Relaxed structures from a DFT study of Al(acac)(CH3) adsorbed on Al/Sc-terminated Al3Sc(111)

They can include metastable forms and reference structures, such as a clean host or a free molecule. Learned potentials proposed many of the starting structures, and made any amorphous part.

A slab (Al49C6H10O2Sc16), relaxed in rev-vdW-DF2 with the first 32 atoms held:
83
Lattice="11.5808 0 0 -5.7904 10.0292 0 0 0 25" pbc="T T F"
Sc 0 0 6
Al 2.895 0 6
Sc 5.79 0 6
Al 8.686 0 6
Al -1.448 2.507 6
Al 1.448 2.507 6
Al 4.343 2.507 6
Al 7.238 2.507 6
Sc -2.895 5.015 6
Al 0 5.015 6
Sc 2.895 5.015 6
Al 5.79 5.015 6
Al -4.343 7.522 6
Al -1.448 7.522 6
Al 1.448 7.522 6
Al 4.343 7.522 6
Al 1.448 0.836 8.364
Al 4.343 0.836 8.364
Al 7.238 0.836 8.364
Al 10.133 0.836 8.364
Sc 0 3.343 8.364
Al 2.895 3.343 8.364
Sc 5.79 3.343 8.364
Al 8.686 3.343 8.364
Al -1.448 5.85 8.364
Al 1.448 5.85 8.364
Al 4.343 5.85 8.364
Al 7.238 5.85 8.364
Sc -2.895 8.358 8.364
Al 0 8.358 8.364
Sc 2.895 8.358 8.364
Al 5.79 8.358 8.364
Al 0.01 1.684 10.731
Al 5.763 1.664 10.745
Sc 8.686 1.658 10.717
Sc -0.001 6.685 10.705
Sc 5.789 6.709 10.694
Al 4.33 9.179 10.741
Sc 2.89 1.681 10.752
Al -1.426 4.153 10.82
Al 1.416 4.17 10.771
Al 4.379 4.181 10.769
Al 7.226 4.197 10.766
Al -2.894 6.717 10.789
Al 2.892 6.744 10.765
Al -4.299 9.177 10.766
Al -1.461 9.179 10.815
Al 1.435 9.19 10.776
Sc 0.018 0.004 13.035
Al 7.187 2.596 12.998
Sc 2.885 5.035 13.045
Sc -2.901 5.026 13.149
Al 2.97 9.956 13.084
Al 4.306 2.551 13.193
Al 0.012 5.022 13.224
Al 5.749 5.068 13.192
Al 1.484 7.529 13.19
Al -2.911 9.993 13.247
Sc 5.826 0.043 13.302
Al -1.408 2.459 13.284
Al 1.398 2.543 13.28
Al -4.326 7.547 13.256
Al -1.456 7.539 13.258
Al 4.338 7.542 13.254
O 8.577 3.122 14.225
O 6.295 0.467 15.428
Al 5.816 2.293 15.405
C 7.842 2.777 15.591
H 1.959 8.271 15.906
C 7.525 0.37 16.037
C 8.325 1.47 16.102
H 7.814 4.9 16.055
C 8.182 3.95 16.484
H 9.291 1.39 16.615
H -2.308 4.035 16.642
C 2.031 9.078 16.655
H 3.729 2.371 16.923
C 4.731 2.824 16.957
H 4.605 3.918 16.993
H 3.034 9.062 17.099
H 1.282 8.86 17.434
H 7.704 3.831 17.469
H 5.22 2.507 17.894

A slab (Al49C6H10O2Sc16), relaxed in rev-vdW-DF2 with the first 32 atoms held:
83
Lattice="11.5808 0 0 -5.7904 10.0292 0 0 0 25" pbc="T T F"
Sc 0 0 6
Al 2.895 0 6
Sc 5.79 0 6
Al 8.686 0 6
Al -1.448 2.507 6
Al 1.448 2.507 6
Al 4.343 2.507 6
Al 7.238 2.507 6
Sc -2.895 5.015 6
Al 0 5.015 6
Sc 2.895 5.015 6
Al 5.79 5.015 6
Al -4.343 7.522 6
Al -1.448 7.522 6
Al 1.448 7.522 6
Al 4.343 7.522 6
Al 1.448 0.836 8.364
Al 4.343 0.836 8.364
Al 7.238 0.836 8.364
Al 10.133 0.836 8.364
Sc 0 3.343 8.364
Al 2.895 3.343 8.364
Sc 5.79 3.343 8.364
Al 8.686 3.343 8.364
Al -1.448 5.85 8.364
Al 1.448 5.85 8.364
Al 4.343 5.85 8.364
Al 7.238 5.85 8.364
Sc -2.895 8.358 8.364
Al 0 8.358 8.364
Sc 2.895 8.358 8.364
Al 5.79 8.358 8.364
Sc 2.91 1.681 10.687
Al 5.794 1.71 10.748
Al -1.432 4.187 10.733
Al 7.213 4.167 10.745
Al -2.898 6.737 10.739
Sc -0.008 6.69 10.739
Sc 5.797 6.672 10.707
Al -1.497 9.177 10.747
Al 1.442 9.183 10.715
Al 0.002 1.684 10.847
Sc 8.694 1.677 10.781
Al 1.424 4.171 10.757
Al 4.374 4.16 10.757
Al 2.882 6.713 10.764
Al -4.361 9.212 10.793
Al 4.327 9.187 10.861
Sc 2.896 5 13.048
Sc -2.901 5.052 13.013
Sc -0.018 10.028 13.011
Al 1.51 2.563 13.106
Al 4.369 7.404 13.127
Al -4.246 7.519 13.132
Al -2.843 9.998 13.13
Al 7.177 2.542 13.166
Al -0.014 5.004 13.244
Al 5.788 4.977 13.235
Al 1.454 7.55 13.234
Al 2.777 10.007 13.177
Al 4.357 2.521 13.261
Al -1.434 2.643 13.274
Al -1.454 7.539 13.266
Sc 0.028 0.008 13.384
O 9.687 0.174 14.725
C 10.15 1.538 15.123
Al 4.409 8.531 15.47
O 6.137 9.139 15.534
C -0.052 1.458 15.671
H 8.161 2.187 15.738
C 0.724 0.361 15.925
H 0.362 2.426 15.969
H -2.981 9.885 16.043
C 9.181 2.115 16.147
H 9.502 3.128 16.434
C 2.052 0.421 16.609
H 2.397 1.456 16.735
H 9.155 1.486 17.056
H 2.516 8.002 17.115
C 3.611 8.074 17.195
H 3.982 7.105 17.563
H -3.823 9.977 17.602
H 3.849 8.836 17.954

A slab (Al49C6H10O2Sc16), relaxed in rev-vdW-DF2 with the first 32 atoms held:
83
Lattice="11.5808 0 0 -5.7904 10.0292 0 0 0 25" pbc="T T F"
Sc 0 0 6
Al 2.895 0 6
Sc 5.79 0 6
Al 8.686 0 6
Al -1.448 2.507 6
Al 1.448 2.507 6
Al 4.343 2.507 6
Al 7.238 2.507 6
Sc -2.895 5.015 6
Al 0 5.015 6
Sc 2.895 5.015 6
Al 5.79 5.015 6
Al -4.343 7.522 6
Al -1.448 7.522 6
Al 1.448 7.522 6
Al 4.343 7.522 6
Al 1.448 0.836 8.364
Al 4.343 0.836 8.364
Al 7.238 0.836 8.364
Al 10.133 0.836 8.364
Sc 0 3.343 8.364
Al 2.895 3.343 8.364
Sc 5.79 3.343 8.364
Al 8.686 3.343 8.364
Al -1.448 5.85 8.364
Al 1.448 5.85 8.364
Al 4.343 5.85 8.364
Al 7.238 5.85 8.364
Sc -2.895 8.358 8.364
Al 0 8.358 8.364
Sc 2.895 8.358 8.364
Al 5.79 8.358 8.364
Al -0.005 1.683 10.733
Sc 2.878 1.674 10.703
Sc -0.008 6.685 10.693
Sc 5.787 6.694 10.71
Al 4.336 9.183 10.729
Al 5.769 1.684 10.782
Sc 8.66 1.661 10.792
Al -1.437 4.174 10.771
Al 1.405 4.16 10.767
Al 4.374 4.16 10.769
Al 7.22 4.193 10.753
Al -2.893 6.723 10.775
Al 2.889 6.719 10.764
Al -4.314 9.178 10.764
Al -1.458 9.187 10.792
Al 1.451 9.18 10.781
Sc 2.897 5.008 13.041
Sc 11.553 0.019 13.052
Al -1.38 2.604 13.098
Sc -2.879 5.058 13.111
Al 1.434 2.516 13.242
Al 4.318 2.524 13.167
Al 5.779 5.033 13.216
Al -1.458 7.545 13.218
Al 1.461 7.476 13.17
Al 4.328 7.527 13.206
Al -4.34 7.588 13.214
Al -2.927 10.017 13.23
Sc 0.043 10.023 13.176
Al 7.117 2.638 13.261
Al 0.03 5.042 13.263
Al 2.853 9.966 13.252
C 7.495 0.629 15.093
O 7.45 2.085 15.076
H 5.274 0.365 15.27
Al 8.919 3.172 15.389
H -3.132 5.83 15.519
C 8.739 0.079 15.697
C 6.244 0.117 15.783
H 2.959 9.02 15.794
H 0.497 9.061 15.946
C 8.52 4.936 16.173
H 0.302 0.313 16.328
C 9.787 0.749 16.295
O 9.882 2.073 16.4
H 7.56 4.88 16.71
H 6.135 0.623 16.757
H 5.056 8.949 16.777
C 10.961 0.008 16.859
H -2.259 5.164 16.896
H 11.107 0.284 17.915

A slab (Al49C6H10O2Sc16), relaxed in rev-vdW-DF2 with the first 32 atoms held:
83
Lattice="11.5808 0 0 -5.7904 10.0292 0 0 0 25" pbc="T T F"
Sc 0 0 6
Al 2.895 0 6
Sc 5.79 0 6
Al 8.686 0 6
Al -1.448 2.507 6
Al 1.448 2.507 6
Al 4.343 2.507 6
Al 7.238 2.507 6
Sc -2.895 5.015 6
Al 0 5.015 6
Sc 2.895 5.015 6
Al 5.79 5.015 6
Al -4.343 7.522 6
Al -1.448 7.522 6
Al 1.448 7.522 6
Al 4.343 7.522 6
Al 1.448 0.836 8.364
Al 4.343 0.836 8.364
Al 7.238 0.836 8.364
Al 10.133 0.836 8.364
Sc 0 3.343 8.364
Al 2.895 3.343 8.364
Sc 5.79 3.343 8.364
Al 8.686 3.343 8.364
Al -1.448 5.85 8.364
Al 1.448 5.85 8.364
Al 4.343 5.85 8.364
Al 7.238 5.85 8.364
Sc -2.895 8.358 8.364
Al 0 8.358 8.364
Sc 2.895 8.358 8.364
Al 5.79 8.358 8.364
Sc 2.891 1.674 10.706
Sc 8.687 1.674 10.719
Al 4.361 4.176 10.744
Sc -0.002 6.682 10.719
Sc 5.783 6.689 10.721
Al -4.334 9.177 10.741
Al 0 1.703 10.758
Al 5.788 1.698 10.801
Al -1.424 4.164 10.766
Al 1.419 4.162 10.758
Al 7.205 4.162 10.775
Al -2.898 6.721 10.775
Al 2.888 6.73 10.769
Al -1.472 9.181 10.801
Al 1.444 9.194 10.785
Al 4.299 9.176 10.768
Sc 2.897 5.009 13.032
Sc -5.787 10.026 13.03
Sc -2.893 5.011 13.059
Sc 5.785 0 13.186
Al 1.445 2.506 13.225
Al 4.367 2.535 13.19
Al 5.785 4.988 13.244
Al -4.323 7.536 13.241
Al 1.486 7.511 13.216
Al -2.911 9.994 13.176
Al 2.922 9.998 13.214
Al -1.42 2.516 13.257
Al 7.243 2.53 13.261
Al 0.004 4.981 13.256
Al -1.465 7.501 13.263
Al 4.334 7.524 13.28
H 0.885 9.548 15.392
Al 4.234 0.821 15.497
H 6.026 9.466 16.045
H 3.284 4.939 16.084
C 0.115 9.956 16.078
O 4.058 2.443 16.347
O 2.785 0.085 16.363
H 6.439 0.657 16.709
C 1.745 0.769 16.732
C 2.918 2.94 16.723
H -0.195 9.103 16.704
C 1.758 2.165 16.87
C 2.917 4.41 16.984
C -5.282 9.999 16.977
H 0.835 2.665 17.161
H -0.337 0.585 17.305
H 1.925 4.792 17.254
H -5.076 9.212 17.719
H 3.638 4.645 17.783

A slab (Al49C6H10O2Sc16), relaxed in rev-vdW-DF2 with the first 32 atoms held:
83
Lattice="11.5808 0 0 -5.7904 10.0292 0 0 0 25" pbc="T T F"
Sc 0 0 6
Al 2.895 0 6
Sc 5.79 0 6
Al 8.686 0 6
Al -1.448 2.507 6
Al 1.448 2.507 6
Al 4.343 2.507 6
Al 7.238 2.507 6
Sc -2.895 5.015 6
Al 0 5.015 6
Sc 2.895 5.015 6
Al 5.79 5.015 6
Al -4.343 7.522 6
Al -1.448 7.522 6
Al 1.448 7.522 6
Al 4.343 7.522 6
Al 1.448 0.836 8.364
Al 4.343 0.836 8.364
Al 7.238 0.836 8.364
Al 10.133 0.836 8.364
Sc 0 3.343 8.364
Al 2.895 3.343 8.364
Sc 5.79 3.343 8.364
Al 8.686 3.343 8.364
Al -1.448 5.85 8.364
Al 1.448 5.85 8.364
Al 4.343 5.85 8.364
Al 7.238 5.85 8.364
Sc -2.895 8.358 8.364
Al 0 8.358 8.364
Sc 2.895 8.358 8.364
Al 5.79 8.358 8.364
Sc 2.898 1.673 10.695
Al 5.771 1.691 10.734
Sc 8.662 1.688 10.724
Al 4.365 4.161 10.731
Sc 5.792 6.686 10.698
Al 1.456 9.194 10.727
Al -0.019 1.707 10.819
Al -1.451 4.186 10.752
Al 1.415 4.158 10.765
Al 7.21 4.179 10.792
Al -2.901 6.714 10.788
Sc 0.008 6.689 10.765
Al 2.904 6.723 10.765
Al -4.332 9.188 10.783
Al -1.49 9.175 10.764
Al 4.31 9.199 10.811
Sc 5.803 0.003 13.027
Sc 2.915 5.007 13.023
Sc 11.555 0.02 13.167
Al 1.516 2.52 13.196
Al 4.372 2.517 13.184
Al 7.191 2.513 13.174
Al 0.046 4.944 13.247
Sc -2.877 5.018 13.16
Al 5.779 5.017 13.198
Al 4.35 7.473 13.188
Al -1.461 7.585 13.219
Al -1.437 2.564 13.311
Al -4.321 7.545 13.252
Al 1.501 7.548 13.303
Al -2.88 10.022 13.273
Al 2.852 10.004 13.279
O 9.995 0.912 14.126
H -2.119 5.727 15.278
Al 7.367 3.936 15.534
C -2.726 5.162 16.02
H 8.525 0.836 16.143
H 2.993 3.854 16.134
O 5.719 4.613 16.136
C 6.954 2.273 16.549
H -1.996 4.583 16.608
C 5.026 3.684 16.715
H -3.17 5.937 16.667
C 7.729 1.042 16.872
H 7.097 0.145 16.991
C 5.645 2.421 16.963
C 3.607 3.987 17.048
H 3.499 5.033 17.366
H 5.068 1.64 17.474
H 8.242 1.204 17.84
H 3.211 3.306 17.812
